Relaxed structures: Fm-3m MgO(100) on P-31m BaSb2O6(11-20)

6 cells of MgO(100) on 1 of BaSb2O6(11-20), with [011] along [0001]; the film is strained by +3.7% and −2.7% in the plane and −0.1% along its normal. The learned potential PET-MAD placed the film on the substrate, for up to three pairs of terminations. DFT then relaxed up to 6 Å on each side of the interface, with the rest of the substrate held and the rest of the film rigid, and the same atoms of each slab alone.

The interface (7 Ba, 54 Mg, 96 O and 14 Sb atoms), relaxed in r2SCAN+rVV10:
171
Lattice="5.7583 0 0 0 9.2031 0 0 0 50.4" pbc="T T F"
O 3.975 1.765 7.061
O 3.968 7.436 7.058
O 4.524 4.601 7.878
Ba 5.619 9.2 8.086
Sb 3.295 3.063 8.187
Sb 3.294 6.137 8.187
O 2.006 4.6 8.259
O 1.864 1.932 9.125
O 1.864 7.271 9.124
O 4.148 2.797 9.934
O 4.148 6.406 9.931
O 3.994 0 10.18
Ba 0.183 4.601 10.606
Sb 2.878 1.539 10.816
Sb 2.878 7.663 10.815
O 1.72 -0.001 11.353
O 1.754 2.828 11.839
O 1.754 6.376 11.839
O 4 1.768 12.46
O 4 7.435 12.46
O 4 4.602 12.866
Ba 0 0 13.48
Sb 2.879 3.068 13.48
Sb 2.879 6.135 13.48
O 1.758 4.602 14.095
O 1.758 1.768 14.501
O 1.758 7.435 14.501
O 4 2.833 15.116
O 4 6.37 15.116
O 4 0 15.523
Sb 2.879 1.534 16.137
Ba 0 4.602 16.137
Sb 2.879 7.669 16.137
O 1.758 0 16.752
O 1.758 2.833 17.158
O 1.758 6.37 17.158
O 4 1.768 17.773
O 4 7.435 17.773
O 4 4.602 18.179
Ba 0 0 18.794
Sb 2.879 3.068 18.794
Sb 2.879 6.135 18.794
O 1.758 4.602 19.409
O 1.824 1.701 19.77
O 1.824 7.503 19.77
O 4.031 2.795 20.431
O 4.031 6.408 20.431
O 4.085 0 21.067
Sb 2.858 1.569 21.458
Sb 2.858 7.634 21.458
Ba 5.497 4.602 21.734
O 1.739 0 21.955
O 1.71 2.97 22.253
O 1.71 6.234 22.253
O 3.804 1.954 23.225
O 3.804 7.25 23.225
Ba 5.521 0 23.54
Sb 2.388 3.048 24.14
O 3.691 4.602 24.092
Sb 2.388 6.156 24.14
O 1.141 4.602 24.463
O 1.284 1.623 24.607
O 1.283 7.58 24.607
O 2.774 3.078 26.261
O 2.774 6.126 26.261
Mg 4.231 4.602 26.381
Mg 1.23 1.463 26.539
Mg 1.14 4.602 26.537
Mg 1.231 7.741 26.539
O 5.536 0 26.625
O 2.747 0 26.699
Mg 4.161 1.508 26.67
O 5.556 3.056 26.677
O 5.556 6.148 26.677
Mg 4.161 7.696 26.67
Mg 2.694 0 28.706
Mg 5.586 0 28.702
O 1.275 1.557 28.692
O 4.125 1.56 28.726
Mg 2.703 3.082 28.733
Mg 5.573 3.08 28.68
O 1.298 4.602 28.652
O 4.101 4.602 28.68
Mg 2.703 6.122 28.734
Mg 5.573 6.124 28.68
O 1.275 7.647 28.692
O 4.125 7.644 28.726
O 2.698 0.001 30.8
O 5.58 0.001 30.787
Mg 1.26 1.538 30.79
Mg 4.139 1.538 30.796
O 2.696 3.074 30.805
O 5.581 3.078 30.789
Mg 1.258 4.602 30.8
Mg 4.141 4.602 30.794
O 2.696 6.13 30.805
O 5.581 6.126 30.789
Mg 1.26 7.666 30.79
Mg 4.139 7.667 30.796
Mg 2.699 0.001 32.888
Mg 5.578 0.001 32.888
O 1.26 1.534 32.888
O 4.139 1.534 32.888
Mg 2.699 3.068 32.888
Mg 5.578 3.068 32.888
O 1.26 4.602 32.888
O 4.139 4.602 32.888
Mg 2.699 6.136 32.888
Mg 5.578 6.136 32.888
O 1.26 7.67 32.888
O 4.139 7.67 32.888
O 2.699 0.001 34.977
O 5.578 0.001 34.977
Mg 1.26 1.534 34.977
Mg 4.139 1.534 34.977
O 2.699 3.068 34.977
O 5.578 3.068 34.977
Mg 1.26 4.602 34.977
Mg 4.139 4.602 34.977
O 2.699 6.136 34.977
O 5.578 6.136 34.977
Mg 1.26 7.67 34.977
Mg 4.139 7.67 34.977
Mg 2.699 0.001 37.066
Mg 5.578 0.001 37.066
O 1.26 1.534 37.066
O 4.139 1.534 37.066
Mg 2.699 3.068 37.066
Mg 5.578 3.068 37.066
O 1.26 4.602 37.066
O 4.139 4.602 37.066
Mg 2.699 6.136 37.066
Mg 5.578 6.136 37.066
O 1.26 7.67 37.066
O 4.139 7.67 37.066
O 2.697 0 39.141
O 5.576 0 39.141
O 2.697 3.068 39.141
O 5.576 3.068 39.141
O 2.697 6.135 39.141
O 5.576 6.135 39.141
Mg 1.258 1.534 39.158
Mg 4.137 1.534 39.158
Mg 1.258 4.602 39.158
Mg 4.137 4.602 39.158
Mg 1.258 7.669 39.158
Mg 4.137 7.669 39.158
Mg 2.697 0 41.245
Mg 5.576 0 41.245
O 1.256 1.534 41.227
O 4.135 1.534 41.227
Mg 2.697 3.068 41.245
Mg 5.576 3.068 41.245
O 1.256 4.601 41.227
O 4.135 4.601 41.227
Mg 2.697 6.136 41.245
Mg 5.576 6.136 41.245
O 1.256 7.669 41.227
O 4.135 7.669 41.227
O 2.696 0 43.343
O 5.575 0 43.343
Mg 1.256 1.534 43.325
Mg 4.136 1.534 43.325
O 2.696 3.068 43.343
O 5.575 3.068 43.343
Mg 1.256 4.601 43.325
Mg 4.136 4.601 43.325
O 2.696 6.135 43.343
O 5.575 6.135 43.343
Mg 1.256 7.669 43.325
Mg 4.136 7.669 43.325

The strained slab of Fm-3m MgO(100) alone (54 Mg and 54 O atoms), relaxed in r2SCAN+rVV10:
108
Lattice="5.7583 0 0 0 9.2031 0 0 0 30.24" pbc="T T F"
O 2.693 0.002 6.73
O 5.572 0.002 6.73
O 2.693 3.07 6.73
O 5.572 3.07 6.73
O 2.693 6.137 6.73
O 5.572 6.137 6.73
Mg 1.254 1.536 6.771
Mg 4.133 1.536 6.771
Mg 1.254 4.604 6.771
Mg 4.133 4.604 6.771
Mg 1.254 7.671 6.771
Mg 4.133 7.671 6.771
Mg 2.693 0.002 8.842
Mg 5.572 0.002 8.842
O 1.254 1.536 8.849
O 4.133 1.536 8.849
Mg 2.693 3.07 8.842
Mg 5.572 3.07 8.842
O 1.254 4.604 8.849
O 4.133 4.604 8.849
Mg 2.693 6.137 8.842
Mg 5.572 6.137 8.842
O 1.254 7.671 8.849
O 4.133 7.671 8.849
O 2.693 0.002 10.938
O 5.573 0.002 10.938
Mg 1.254 1.536 10.939
Mg 4.133 1.536 10.939
O 2.693 3.07 10.938
O 5.573 3.07 10.938
Mg 1.254 4.604 10.939
Mg 4.133 4.604 10.939
O 2.693 6.137 10.938
O 5.573 6.137 10.938
Mg 1.254 7.671 10.939
Mg 4.133 7.671 10.939
Mg 2.694 0.002 13.031
Mg 5.573 0.002 13.031
O 1.254 1.536 13.031
O 4.133 1.536 13.031
Mg 2.694 3.07 13.031
Mg 5.573 3.07 13.031
O 1.254 4.604 13.031
O 4.133 4.604 13.031
Mg 2.694 6.137 13.031
Mg 5.573 6.137 13.031
O 1.254 7.671 13.031
O 4.133 7.671 13.031
O 2.694 0.002 15.12
O 5.573 0.002 15.12
Mg 1.254 1.536 15.12
Mg 4.133 1.536 15.12
O 2.694 3.07 15.12
O 5.573 3.07 15.12
Mg 1.254 4.604 15.12
Mg 4.133 4.604 15.12
O 2.694 6.137 15.12
O 5.573 6.137 15.12
Mg 1.254 7.671 15.12
Mg 4.133 7.671 15.12
Mg 2.694 0.002 17.209
Mg 5.573 0.002 17.209
O 1.254 1.536 17.209
O 4.133 1.536 17.209
Mg 2.694 3.07 17.209
Mg 5.573 3.07 17.209
O 1.254 4.604 17.209
O 4.133 4.604 17.209
Mg 2.694 6.137 17.209
Mg 5.573 6.137 17.209
O 1.254 7.671 17.209
O 4.133 7.671 17.209
O 2.692 0.001 19.284
O 5.571 0.001 19.284
Mg 1.252 1.535 19.301
Mg 4.131 1.535 19.301
O 2.692 3.069 19.284
O 5.571 3.069 19.284
Mg 1.252 4.603 19.301
Mg 4.131 4.603 19.301
O 2.692 6.137 19.284
O 5.571 6.137 19.284
Mg 1.252 7.671 19.301
Mg 4.131 7.671 19.301
Mg 2.691 0.002 21.388
Mg 5.57 0.002 21.388
O 1.251 1.535 21.37
O 4.13 1.535 21.37
Mg 2.691 3.07 21.388
Mg 5.57 3.07 21.388
O 1.251 4.603 21.37
O 4.13 4.603 21.37
Mg 2.691 6.137 21.388
Mg 5.57 6.137 21.388
O 1.251 7.671 21.37
O 4.13 7.671 21.37
O 2.691 0.001 23.485
O 5.57 0.001 23.485
Mg 1.251 1.535 23.467
Mg 4.13 1.535 23.467
O 2.691 3.069 23.485
O 5.57 3.069 23.485
Mg 1.251 4.603 23.467
Mg 4.13 4.603 23.467
O 2.691 6.137 23.485
O 5.57 6.137 23.485
Mg 1.251 7.671 23.467
Mg 4.13 7.671 23.467
